Relaxed crystal structures

Co5ZnAl4 (P4/mmm), relaxed in r2SCAN:
{"group": "P4/mmm", "cell": {"a": 2.849, "c": 14.083}, "sites": [["Co", "1a", 0, 0, 0], ["Co", "2g", 0, 0, 0.1989], ["Co", "2g", 0, 0, 0.3976], ["Zn", "1d", 0.5, 0.5, 0.5], ["Al", "2h", 0.5, 0.5, 0.1001], ["Al", "2h", 0.5, 0.5, 0.3008]]}

Co5ZnGa4 (P4/mmm), relaxed in r2SCAN:
{"group": "P4/mmm", "cell": {"a": 2.882, "c": 14.089}, "sites": [["Co", "1a", 0, 0, 0], ["Co", "2g", 0, 0, 0.1991], ["Co", "2g", 0, 0, 0.3973], ["Zn", "1d", 0.5, 0.5, 0.5], ["Ga", "2h", 0.5, 0.5, 0.1003], ["Ga", "2h", 0.5, 0.5, 0.3019]]}

CoIr2Zn (P-6m2), relaxed in r2SCAN:
{"group": "P-6m2", "cell": {"a": 2.713, "c": 8.372}, "sites": [["Co", "1a", 0, 0, 0], ["Zn", "1b", 0, 0, 0.5], ["Ir", "2h", "1/3", "2/3", 0.243]]}

Co2Ir5Zn (P-6m2), relaxed in r2SCAN:
{"group": "P-6m2", "cell": {"a": 2.702, "c": 17.035}, "sites": [["Zn", "1a", 0, 0, 0], ["Ir", "2h", "1/3", "2/3", 0.1264], ["Ir", "2i", "2/3", "1/3", 0.2572], ["Co", "2h", "1/3", "2/3", 0.3774], ["Ir", "1f", "2/3", "1/3", 0.5]]}

CoRu2Zn (P-6m2), relaxed in r2SCAN:
{"group": "P-6m2", "cell": {"a": 2.67, "c": 8.377}, "sites": [["Co", "1a", 0, 0, 0], ["Zn", "1b", 0, 0, 0.5], ["Ru", "2h", "1/3", "2/3", 0.2382]]}

Co2Ir3Zn3 (P-6m2), relaxed in r2SCAN:
{"group": "P-6m2", "cell": {"a": 5.42, "c": 8.358}, "sites": [["Co", "1a", 0, 0, 0], ["Co", "3j", 0.4953, 0.5047, 0], ["Zn", "1b", 0, 0, 0.5], ["Zn", "3k", 0.5036, 0.4964, 0.5], ["Zn", "2h", "1/3", "2/3", 0.2477], ["Ir", "6n", 0.8333, 0.1667, 0.2411]]}

Ir5Zn3 (P-6m2), no spin, relaxed in r2SCAN:
{"group": "P-6m2", "cell": {"a": 5.467, "c": 8.66}, "sites": [["Ir", "1a", 0, 0, 0], ["Ir", "3j", 0.5016, 0.4984, 0], ["Zn", "1b", 0, 0, 0.5], ["Zn", "3k", 0.5048, 0.4952, 0.5], ["Zn", "2h", "1/3", "2/3", 0.2508], ["Ir", "6n", 0.8342, 0.1658, 0.2525]]}

Co8Ir15Zn9 (P3m1), relaxed in r2SCAN:
{"group": "P3m1", "cell": {"a": 5.426, "c": 16.743}, "sites": [["Co", "1a", 0, 0, 0], ["Co", "3d", 0.4991, 0.5009, -0.0019], ["Zn", "1b", "1/3", "2/3", 0.1202], ["Ir", "3d", 0.833, 0.167, 0.12], ["Zn", "1a", 0, 0, 0.2476], ["Zn", "3d", 0.5015, 0.4985, 0.2486], ["Ir", "1b", "1/3", "2/3", 0.3763], ["Ir", "3d", 0.8337, 0.1663, 0.3776], ["Co", "1a", 0, 0, 0.4992], ["Co", "3d", 0.4995, 0.5005, 0.4986], ["Ir", "1b", "1/3", "2/3", 0.6202], ["Ir", "3d", 0.8333, 0.1667, 0.6202], ["Zn", "1a", 0, 0, 0.7488], ["Zn", "3d", 0.5001, 0.4999, 0.7487], ["Ir", "1b", "1/3", "2/3", 0.876], ["Ir", "3d", 0.8333, 0.1667, 0.8777]]}

Co4Rh5Zn (P4/mmm), relaxed in r2SCAN:
{"group": "P4/mmm", "cell": {"a": 2.741, "c": 17.151}, "sites": [["Rh", "1a", 0, 0, 0], ["Rh", "2g", 0, 0, 0.1993], ["Rh", "2g", 0, 0, 0.3965], ["Zn", "1d", 0.5, 0.5, 0.5], ["Co", "2h", 0.5, 0.5, 0.0999], ["Co", "2h", 0.5, 0.5, 0.3005]]}

Co8Ir15Zn9 (P-6m2), relaxed in r2SCAN:
{"group": "P-6m2", "cell": {"a": 5.427, "c": 16.696}, "sites": [["Zn", "1c", "1/3", "2/3", 0], ["Ir", "3j", 0.8335, 0.1665, 0], ["Zn", "2g", 0, 0, 0.1261], ["Zn", "6n", 0.5026, 0.4974, 0.127], ["Ir", "2h", "1/3", "2/3", 0.2546], ["Ir", "6n", 0.8335, 0.1665, 0.2563], ["Co", "2g", 0, 0, 0.3775], ["Co", "6n", 0.4993, 0.5007, 0.3771], ["Ir", "1d", "1/3", "2/3", 0.5], ["Ir", "3k", 0.8333, 0.1667, 0.5]]}

Co12Ir23Zn13 (P3m1), relaxed in r2SCAN:
{"group": "P3m1", "cell": {"a": 5.428, "c": 25.065}, "sites": [["Zn", "1b", "1/3", "2/3", 0], ["Ir", "3d", 0.8334, 0.1666, 0.0001], ["Zn", "1a", 0, 0, 0.0839], ["Zn", "3d", 0.5024, 0.4976, 0.0846], ["Ir", "1b", "1/3", "2/3", 0.1696], ["Ir", "3d", 0.8337, 0.1663, 0.1707], ["Co", "1a", 0, 0, 0.2515], ["Co", "3d", 0.4991, 0.5009, 0.2512], ["Ir", "1b", "1/3", "2/3", 0.3333], ["Ir", "3d", 0.8333, 0.1667, 0.333], ["Co", "1a", 0, 0, 0.4149], ["Co", "3d", 0.5004, 0.4996, 0.4149], ["Ir", "1b", "1/3", "2/3", 0.4957], ["Ir", "3d", 0.8334, 0.1666, 0.4958], ["Zn", "1a", 0, 0, 0.5818], ["Zn", "3d", 0.4999, 0.5001, 0.5817], ["Ir", "1b", "1/3", "2/3", 0.6675], ["Ir", "3d", 0.8333, 0.1667, 0.6675], ["Co", "1a", 0, 0, 0.7485], ["Co", "3d", 0.4996, 0.5004, 0.7487], ["Ir", "1b", "1/3", "2/3", 0.8304], ["Ir", "3d", 0.8338, 0.1662, 0.8295], ["Zn", "1a", 0, 0, 0.9163], ["Zn", "3d", 0.5022, 0.4978, 0.9154]]}

Co8Ir15Zn9 (P-6m2), relaxed in r2SCAN:
{"group": "P-6m2", "cell": {"a": 2.717, "c": 66.562}, "sites": [["Zn", "1a", 0, 0, 0], ["Ir", "2h", "1/3", "2/3", 0.0321], ["Co", "2g", 0, 0, 0.063], ["Co", "2h", "1/3", "2/3", 0.0906], ["Ir", "2g", 0, 0, 0.1215], ["Zn", "2h", "1/3", "2/3", 0.1536], ["Ir", "2g", 0, 0, 0.1859], ["Co", "2h", "1/3", "2/3", 0.2164], ["Ir", "2g", 0, 0, 0.2469], ["Zn", "2h", "1/3", "2/3", 0.2792], ["Ir", "2g", 0, 0, 0.3115], ["Co", "2h", "1/3", "2/3", 0.342], ["Ir", "2g", 0, 0, 0.3725], ["Zn", "2h", "1/3", "2/3", 0.4048], ["Ir", "2g", 0, 0, 0.4366], ["Zn", "2h", "1/3", "2/3", 0.4683], ["Ir", "1b", 0, 0, 0.5]]}
